Relaxed structures from a DFT study of gaseous RuMeF; name: fluoro(methyl)ruthenium

They can include metastable forms and fragments. An ion may have rearranged or come apart. Learned potentials proposed many of the starting structures.

The neutral form of RuMeF (1 C, 1 F, 3 H and 1 Ru atoms, quintet), relaxed in ωB97X-D3(BJ):
6
pbc="F F F"
Ru 0.315 -0.455 1.15
C -0.223 0.405 -0.661
H -1.232 0.833 -0.616
H -0.211 -0.338 -1.465
H 0.468 1.21 -0.939
F 0.883 -1.655 2.531

The cation of RuMeF (1 C, 1 F, 3 H and 1 Ru atoms, charge +1, quartet), relaxed in ωB97X-D3(BJ):
6
pbc="F F F"
Ru -0.163 -0.9 1.09
C -0.299 0.469 -0.336
H 0.624 0.499 -0.917
H -0.473 1.413 0.2
H -1.155 0.154 -0.948
F 1.466 -1.636 0.912
